Relaxed structures: NaIrTe2

Biaxial strain was applied to NaIrTe2 in the (0001) plane. Positive strain is tensile. Indices refer to the conventional cell of the ordered crystal (P63/mmc). The atoms and the rest of the lattice relaxed, so that the only stress is the imposed one.

NaIrTe2 (P63/mmc), relaxed in HSE06 (our DFT code):
{"group": "P6_3/mmc", "cell": {"a": 4.024, "c": 14.816}, "sites": [["Ir", "2a", 0, 0, 0], ["Na", "2c", "1/3", "2/3", 0.25], ["Te", "4f", "1/3", "2/3", 0.5891]]}

NaIrTe2 (P63/mmc), relaxed in MS1 (VASP):
{"group": "P6_3/mmc", "cell": {"a": 4.033, "c": 14.648}, "sites": [["Ir", "2a", 0, 0, 0], ["Na", "2c", "1/3", "2/3", 0.25], ["Te", "4f", "1/3", "2/3", 0.5878]]}

NaIrTe2 (P63/mmc), relaxed in PBE0 (our DFT code):
{"group": "P6_3/mmc", "cell": {"a": 4.023, "c": 14.821}, "sites": [["Ir", "2a", 0, 0, 0], ["Na", "2c", "1/3", "2/3", 0.25], ["Te", "4f", "1/3", "2/3", 0.5892]]}

NaIrTe2 (P63/mmc), relaxed in LDA (SIESTA):
{"group": "P6_3/mmc", "cell": {"a": 4.002, "c": 14.431}, "sites": [["Ir", "2a", 0, 0, 0], ["Na", "2c", "1/3", "2/3", 0.25], ["Te", "4f", "1/3", "2/3", 0.5926]]}

NaIrTe2 (P63/mmc), -1.5% biaxial strain in the (0001) plane, relaxed in HSE06 (our DFT code):
{"group": "P6_3/mmc", "cell": {"a": 3.963, "c": 15.012}, "sites": [["Ir", "2a", 0, 0, 0], ["Na", "2c", "1/3", "2/3", 0.25], ["Te", "4f", "1/3", "2/3", 0.5899]]}

NaIrTe2 (P63/mmc), -1.5% biaxial strain in the (0001) plane, relaxed in PBEsol (our DFT code):
{"group": "P6_3/mmc", "cell": {"a": 3.966, "c": 14.889}, "sites": [["Ir", "2a", 0, 0, 0], ["Na", "2c", "1/3", "2/3", 0.25], ["Te", "4f", "1/3", "2/3", 0.5898]]}

NaIrTe2 (P63/mmc), -1.5% biaxial strain in the (0001) plane, relaxed in r2SCAN (our DFT code):
{"group": "P6_3/mmc", "cell": {"a": 3.98, "c": 14.962}, "sites": [["Ir", "2a", 0, 0, 0], ["Na", "2c", "1/3", "2/3", 0.25], ["Te", "4f", "1/3", "2/3", 0.5911]]}

NaIrTe2 (P63/mmc), -1.5% biaxial strain in the (0001) plane, relaxed in MS1 (VASP):
{"group": "P6_3/mmc", "cell": {"a": 3.972, "c": 14.874}, "sites": [["Ir", "2a", 0, 0, 0], ["Na", "2c", "1/3", "2/3", 0.25], ["Te", "4f", "1/3", "2/3", 0.5885]]}

NaIrTe2 (P63/mmc), -1.5% biaxial strain in the (0001) plane, relaxed in PBE0 (our DFT code):
{"group": "P6_3/mmc", "cell": {"a": 3.963, "c": 15.016}, "sites": [["Ir", "2a", 0, 0, 0], ["Na", "2c", "1/3", "2/3", 0.25], ["Te", "4f", "1/3", "2/3", 0.59]]}

NaIrTe2 (P63/mmc), -1.5% biaxial strain in the (0001) plane, relaxed in LDA (SIESTA):
{"group": "P6_3/mmc", "cell": {"a": 3.942, "c": 14.683}, "sites": [["Ir", "2a", 0, 0, 0], ["Na", "2c", "1/3", "2/3", 0.25], ["Te", "4f", "1/3", "2/3", 0.5933]]}

NaIrTe2 (P63/mmc), -0.75% biaxial strain in the (0001) plane, relaxed in HSE06 (our DFT code):
{"group": "P6_3/mmc", "cell": {"a": 3.994, "c": 14.914}, "sites": [["Ir", "2a", 0, 0, 0], ["Na", "2c", "1/3", "2/3", 0.25], ["Te", "4f", "1/3", "2/3", 0.5895]]}

NaIrTe2 (P63/mmc), -0.75% biaxial strain in the (0001) plane, relaxed in PBEsol (our DFT code):
{"group": "P6_3/mmc", "cell": {"a": 3.996, "c": 14.772}, "sites": [["Ir", "2a", 0, 0, 0], ["Na", "2c", "1/3", "2/3", 0.25], ["Te", "4f", "1/3", "2/3", 0.5894]]}

NaIrTe2 (P63/mmc), -0.75% biaxial strain in the (0001) plane, relaxed in r2SCAN (our DFT code):
{"group": "P6_3/mmc", "cell": {"a": 4.01, "c": 14.859}, "sites": [["Ir", "2a", 0, 0, 0], ["Na", "2c", "1/3", "2/3", 0.25], ["Te", "4f", "1/3", "2/3", 0.5907]]}

NaIrTe2 (P63/mmc), -0.75% biaxial strain in the (0001) plane, relaxed in MS1 (VASP):
{"group": "P6_3/mmc", "cell": {"a": 4.003, "c": 14.773}, "sites": [["Ir", "2a", 0, 0, 0], ["Na", "2c", "1/3", "2/3", 0.25], ["Te", "4f", "1/3", "2/3", 0.5881]]}

NaIrTe2 (P63/mmc), -0.75% biaxial strain in the (0001) plane, relaxed in PBE0 (our DFT code):
{"group": "P6_3/mmc", "cell": {"a": 3.993, "c": 14.918}, "sites": [["Ir", "2a", 0, 0, 0], ["Na", "2c", "1/3", "2/3", 0.25], ["Te", "4f", "1/3", "2/3", 0.5896]]}

NaIrTe2 (P63/mmc), -0.75% biaxial strain in the (0001) plane, relaxed in LDA (SIESTA):
{"group": "P6_3/mmc", "cell": {"a": 3.972, "c": 14.559}, "sites": [["Ir", "2a", 0, 0, 0], ["Na", "2c", "1/3", "2/3", 0.25], ["Te", "4f", "1/3", "2/3", 0.5929]]}

NaIrTe2 (P63/mmc), +0.75% biaxial strain in the (0001) plane, relaxed in HSE06 (our DFT code):
{"group": "P6_3/mmc", "cell": {"a": 4.054, "c": 14.719}, "sites": [["Ir", "2a", 0, 0, 0], ["Na", "2c", "1/3", "2/3", 0.25], ["Te", "4f", "1/3", "2/3", 0.5887]]}

NaIrTe2 (P63/mmc), +0.75% biaxial strain in the (0001) plane, relaxed in PBEsol (our DFT code):
{"group": "P6_3/mmc", "cell": {"a": 4.057, "c": 14.534}, "sites": [["Ir", "2a", 0, 0, 0], ["Na", "2c", "1/3", "2/3", 0.25], ["Te", "4f", "1/3", "2/3", 0.5887]]}

NaIrTe2 (P63/mmc), +0.75% biaxial strain in the (0001) plane, relaxed in r2SCAN (our DFT code):
{"group": "P6_3/mmc", "cell": {"a": 4.071, "c": 14.657}, "sites": [["Ir", "2a", 0, 0, 0], ["Na", "2c", "1/3", "2/3", 0.25], ["Te", "4f", "1/3", "2/3", 0.59]]}

NaIrTe2 (P63/mmc), +0.75% biaxial strain in the (0001) plane, relaxed in MS1 (VASP):
{"group": "P6_3/mmc", "cell": {"a": 4.063, "c": 14.528}, "sites": [["Ir", "2a", 0, 0, 0], ["Na", "2c", "1/3", "2/3", 0.25], ["Te", "4f", "1/3", "2/3", 0.5875]]}

NaIrTe2 (P63/mmc), +0.75% biaxial strain in the (0001) plane, relaxed in PBE0 (our DFT code):
{"group": "P6_3/mmc", "cell": {"a": 4.053, "c": 14.725}, "sites": [["Ir", "2a", 0, 0, 0], ["Na", "2c", "1/3", "2/3", 0.25], ["Te", "4f", "1/3", "2/3", 0.5888]]}

NaIrTe2 (P63/mmc), +0.75% biaxial strain in the (0001) plane, relaxed in LDA (SIESTA):
{"group": "P6_3/mmc", "cell": {"a": 4.032, "c": 14.304}, "sites": [["Ir", "2a", 0, 0, 0], ["Na", "2c", "1/3", "2/3", 0.25], ["Te", "4f", "1/3", "2/3", 0.5922]]}

NaIrTe2 (P63/mmc), +1.5% biaxial strain in the (0001) plane, relaxed in HSE06 (our DFT code):
{"group": "P6_3/mmc", "cell": {"a": 4.084, "c": 14.621}, "sites": [["Ir", "2a", 0, 0, 0], ["Na", "2c", "1/3", "2/3", 0.25], ["Te", "4f", "1/3", "2/3", 0.5884]]}

NaIrTe2 (P63/mmc), +1.5% biaxial strain in the (0001) plane, relaxed in PBEsol (our DFT code):
{"group": "P6_3/mmc", "cell": {"a": 4.087, "c": 14.415}, "sites": [["Ir", "2a", 0, 0, 0], ["Na", "2c", "1/3", "2/3", 0.25], ["Te", "4f", "1/3", "2/3", 0.5884]]}

NaIrTe2 (P63/mmc), +1.5% biaxial strain in the (0001) plane, relaxed in r2SCAN (our DFT code):
{"group": "P6_3/mmc", "cell": {"a": 4.101, "c": 14.558}, "sites": [["Ir", "2a", 0, 0, 0], ["Na", "2c", "1/3", "2/3", 0.25], ["Te", "4f", "1/3", "2/3", 0.5897]]}

NaIrTe2 (P63/mmc), +1.5% biaxial strain in the (0001) plane, relaxed in MS1 (VASP):
{"group": "P6_3/mmc", "cell": {"a": 4.093, "c": 14.422}, "sites": [["Ir", "2a", 0, 0, 0], ["Na", "2c", "1/3", "2/3", 0.25], ["Te", "4f", "1/3", "2/3", 0.5871]]}

NaIrTe2 (P63/mmc), +1.5% biaxial strain in the (0001) plane, relaxed in PBE0 (our DFT code):
{"group": "P6_3/mmc", "cell": {"a": 4.083, "c": 14.63}, "sites": [["Ir", "2a", 0, 0, 0], ["Na", "2c", "1/3", "2/3", 0.25], ["Te", "4f", "1/3", "2/3", 0.5885]]}

NaIrTe2 (P63/mmc), +1.5% biaxial strain in the (0001) plane, relaxed in LDA (SIESTA):
{"group": "P6_3/mmc", "cell": {"a": 4.062, "c": 14.176}, "sites": [["Ir", "2a", 0, 0, 0], ["Na", "2c", "1/3", "2/3", 0.25], ["Te", "4f", "1/3", "2/3", 0.5919]]}

NaIrTe2 (P63/mmc), +1.5% biaxial strain in the (0001) plane, other dimensions held, relaxed in HSE06 (our DFT code):
{"group": "P6_3/mmc", "cell": {"a": 4.084, "c": 14.816}, "sites": [["Ir", "2a", 0, 0, 0], ["Na", "2c", "1/3", "2/3", 0.25], ["Te", "4f", "1/3", "2/3", 0.5875]]}

NaIrTe2 (P63/mmc), +1.5% biaxial strain in the (0001) plane, other dimensions held, relaxed in PBEsol (our DFT code):
{"group": "P6_3/mmc", "cell": {"a": 4.087, "c": 14.653}, "sites": [["Ir", "2a", 0, 0, 0], ["Na", "2c", "1/3", "2/3", 0.25], ["Te", "4f", "1/3", "2/3", 0.5873]]}

NaIrTe2 (P63/mmc), +1.5% biaxial strain in the (0001) plane, other dimensions held, relaxed in r2SCAN (our DFT code):
{"group": "P6_3/mmc", "cell": {"a": 4.101, "c": 14.759}, "sites": [["Ir", "2a", 0, 0, 0], ["Na", "2c", "1/3", "2/3", 0.25], ["Te", "4f", "1/3", "2/3", 0.5888]]}

NaIrTe2 (P63/mmc), +1.5% biaxial strain in the (0001) plane, other dimensions held, relaxed in MS1 (VASP):
{"group": "P6_3/mmc", "cell": {"a": 4.093, "c": 14.647}, "sites": [["Ir", "2a", 0, 0, 0], ["Na", "2c", "1/3", "2/3", 0.25], ["Te", "4f", "1/3", "2/3", 0.5861]]}

NaIrTe2 (P63/mmc), +1.5% biaxial strain in the (0001) plane, other dimensions held, relaxed in PBE0 (our DFT code):
{"group": "P6_3/mmc", "cell": {"a": 4.083, "c": 14.824}, "sites": [["Ir", "2a", 0, 0, 0], ["Na", "2c", "1/3", "2/3", 0.25], ["Te", "4f", "1/3", "2/3", 0.5876]]}

NaIrTe2 (P63/mmc), +1.5% biaxial strain in the (0001) plane, other dimensions held, relaxed in LDA (SIESTA):
{"group": "P6_3/mmc", "cell": {"a": 4.062, "c": 14.431}, "sites": [["Ir", "2a", 0, 0, 0], ["Na", "2c", "1/3", "2/3", 0.25], ["Te", "4f", "1/3", "2/3", 0.5907]]}
